Relaxed structures: R-3m B(11-20) on F-43m BN(110)

1 cell of B(11-20) on 4 of BN(110), with [1-10-1] along [1-10]; the film is strained by +4.3% and +0.0% in the plane and −0.7% along its normal. The learned potential PET-MAD placed the film on the substrate, for up to three pairs of terminations. DFT then relaxed up to 6 Å on each side of the interface, with the rest of the substrate held and the rest of the film rigid, and the same atoms of each slab alone.

The interface (B128N44), relaxed in r2SCAN+rVV10:
172
Lattice="5.1061 0 0 0 7.2211 0 0 0 44.8" pbc="T T F"
N 1.276 2.765 6.838
N 3.829 2.765 6.838
N 1.276 6.375 6.838
N 3.829 6.375 6.838
B 2.553 3.421 7.057
B 5.106 3.421 7.057
B 2.553 7.031 7.057
B 5.106 7.031 7.057
N 0 0.923 8.078
N 2.553 0.923 8.078
B 1.276 1.801 8.06
B 3.829 1.801 8.06
N 0 4.534 8.078
N 2.553 4.534 8.078
B 1.276 5.412 8.06
B 3.829 5.412 8.06
N 1.276 2.706 9.385
N 3.829 2.706 9.385
B 0 3.607 9.402
B 2.553 3.607 9.402
N 1.276 6.317 9.385
N 3.829 6.317 9.385
B 0 7.217 9.402
B 2.553 7.217 9.402
N 0 0.903 10.654
N 2.553 0.903 10.654
B 1.276 1.805 10.654
B 3.83 1.805 10.654
N 0 4.513 10.654
N 2.553 4.513 10.654
B 1.276 5.416 10.654
B 3.83 5.416 10.654
B 0 0 11.93
B 2.553 0 11.93
N 1.276 2.708 11.93
N 3.83 2.708 11.93
B 0 3.611 11.93
B 2.553 3.611 11.93
N 1.276 6.319 11.93
N 3.83 6.319 11.93
N 0 0.903 13.207
N 2.553 0.903 13.207
B 1.276 1.805 13.207
B 3.83 1.805 13.207
N 0 4.513 13.207
N 2.553 4.513 13.207
B 1.276 5.416 13.207
B 3.83 5.416 13.207
B 0 0 14.483
B 2.553 0 14.483
N 1.276 2.708 14.483
N 3.83 2.708 14.483
B 0 3.611 14.483
B 2.553 3.611 14.483
N 1.276 6.319 14.483
N 3.83 6.319 14.483
N 0 0.903 15.76
N 2.553 0.903 15.76
B 1.276 1.805 15.76
B 3.83 1.805 15.76
N 0 4.513 15.76
N 2.553 4.513 15.76
B 1.276 5.416 15.76
B 3.83 5.416 15.76
N 3.829 2.713 17.048
B 2.566 3.616 17.033
B 5.092 3.614 17.047
N 1.271 6.317 17.016
N 3.831 6.312 17.041
B 2.556 7.212 17.038
B 5.097 7.19 17.01
N 1.269 2.712 17.054
B 1.277 1.656 18.128
N 2.539 0.951 18.306
B 3.822 1.821 18.349
N 0.016 4.478 18.346
N 2.558 4.512 18.309
B 1.265 5.409 18.349
N 5.1 0.946 18.378
B 3.822 5.424 18.4
B 5.066 6.966 19.43
B 2.582 3.635 19.497
N 1.207 6.294 19.501
B 0.087 3.579 19.581
N 3.775 6.357 19.575
N 3.873 2.797 19.695
B 2.409 7.171 19.659
N 1.38 3.313 20.2
B 2.197 0.893 21.055
B 3.59 2.071 21.11
B 1.982 2.563 21.483
B 3.556 0.453 21.794
B 1.148 1.402 22.445
B 4.592 1.589 22.479
B 3.633 3.187 22.519
B 2.088 7.081 22.587
B 2.013 2.736 23.244
B 4.609 4.554 23.341
B 3.688 0.325 23.396
B 1.115 5.723 23.366
B 2.112 1.038 23.923
B 3.587 2.075 23.914
B 1.103 3.964 23.931
B 4.616 6.291 23.974
B 4.692 3.605 24.847
B 3.697 5.064 24.846
B 2.007 5.17 24.85
B 1.006 6.63 24.886
B 1.119 3.908 25.706
B 4.575 6.304 25.733
B 2.092 0.982 25.846
B 3.581 2.01 25.851
B 4.652 4.6 26.307
B 1.034 5.615 26.307
B 3.653 0.293 26.426
B 2.031 2.695 26.423
B 1.124 1.446 27.292
B 4.56 1.546 27.292
B 3.584 3.047 27.29
B 2.098 7.168 27.292
B 3.652 0.295 28.16
B 2.031 2.694 28.16
B 4.652 4.602 28.276
B 1.035 5.614 28.275
B 2.099 0.99 28.739
B 3.587 2.004 28.739
B 1.1 3.904 28.857
B 4.584 6.305 28.855
B 4.651 3.557 29.724
B 3.677 5.057 29.724
B 2.007 5.157 29.723
B 1.031 6.658 29.722
B 1.099 3.906 30.591
B 4.585 6.304 30.592
B 2.099 0.992 30.707
B 3.588 2.003 30.707
B 4.652 4.6 31.171
B 1.034 5.615 31.171
B 3.653 0.293 31.289
B 2.031 2.695 31.286
B 1.124 1.446 32.156
B 4.56 1.546 32.155
B 3.584 3.047 32.154
B 2.098 7.168 32.156
B 3.652 0.295 33.023
B 2.031 2.694 33.023
B 4.652 4.602 33.139
B 1.035 5.614 33.139
B 2.099 0.99 33.602
B 3.587 2.004 33.603
B 1.116 3.912 33.719
B 4.568 6.297 33.718
B 4.697 3.596 34.573
B 3.688 5.037 34.582
B 1.996 5.175 34.583
B 0.984 6.615 34.573
B 2.087 0.992 35.491
B 3.595 2.002 35.491
B 1.095 3.97 35.478
B 4.591 6.242 35.479
B 3.633 0.267 36.051
B 2.051 2.721 36.05
B 4.595 4.508 36.087
B 1.09 5.705 36.089
B 1.103 1.448 36.919
B 4.579 1.542 36.923
B 3.674 3.165 36.879
B 2.007 7.046 36.873
B 3.513 0.397 37.718
B 2.169 2.593 37.72
B 2.135 1.04 38.23
B 3.545 1.949 38.234

The strained slab of R-3m B(11-20) alone (B84), relaxed in r2SCAN+rVV10:
84
Lattice="5.1061 0 0 0 7.2211 0 0 0 30.24" pbc="T T F"
B 2.107 0.886 6.549
B 3.502 1.777 6.549
B 3.466 0.243 7.075
B 2.143 2.42 7.075
B 1.07 1.276 7.885
B 4.54 1.386 7.885
B 3.627 3.01 7.929
B 1.983 6.874 7.929
B 3.612 0.1 8.72
B 1.998 2.562 8.72
B 4.564 4.352 8.747
B 1.046 5.532 8.747
B 2.06 0.813 9.31
B 3.55 1.848 9.31
B 1.058 3.789 9.353
B 4.552 6.095 9.353
B 3.648 4.884 10.246
B 1.961 5 10.247
B 4.657 3.432 10.26
B 0.953 6.453 10.26
B 1.08 3.746 11.117
B 4.53 6.137 11.117
B 2.064 0.822 11.241
B 3.546 1.838 11.241
B 4.614 4.435 11.701
B 0.996 5.45 11.702
B 3.615 0.128 11.82
B 1.993 2.53 11.817
B 1.086 1.281 12.686
B 4.522 1.381 12.686
B 3.546 2.883 12.684
B 2.06 7.003 12.686
B 3.614 0.13 13.554
B 1.994 2.529 13.554
B 4.614 4.437 13.67
B 0.997 5.449 13.67
B 2.061 0.825 14.133
B 3.549 1.839 14.133
B 4.546 6.14 14.249
B 1.062 3.739 14.252
B 4.613 3.392 15.118
B 3.639 4.892 15.118
B 1.969 4.992 15.118
B 0.993 6.493 15.116
B 1.061 3.741 15.986
B 4.546 6.139 15.986
B 2.061 0.827 16.102
B 3.55 1.838 16.101
B 4.614 4.435 16.565
B 0.996 5.45 16.565
B 3.615 0.128 16.684
B 1.993 2.53 16.681
B 4.522 1.381 17.55
B 3.546 2.883 17.548
B 2.06 7.003 17.55
B 1.086 1.281 17.55
B 3.614 0.13 18.418
B 1.994 2.529 18.418
B 4.614 4.437 18.534
B 0.997 5.449 18.533
B 2.061 0.825 18.997
B 3.549 1.839 18.997
B 1.078 3.747 19.113
B 4.53 6.132 19.112
B 4.659 3.432 19.967
B 3.65 4.872 19.977
B 1.958 5.011 19.977
B 0.946 6.45 19.967
B 2.049 0.827 20.885
B 3.557 1.838 20.886
B 1.056 3.805 20.873
B 4.553 6.077 20.873
B 3.595 0.102 21.445
B 2.014 2.556 21.445
B 4.557 4.343 21.481
B 1.052 5.54 21.483
B 1.065 1.283 22.314
B 4.541 1.377 22.318
B 3.636 3 22.273
B 1.97 6.882 22.268
B 3.475 0.232 23.112
B 2.131 2.428 23.114
B 2.098 0.875 23.624
B 3.506 1.784 23.628
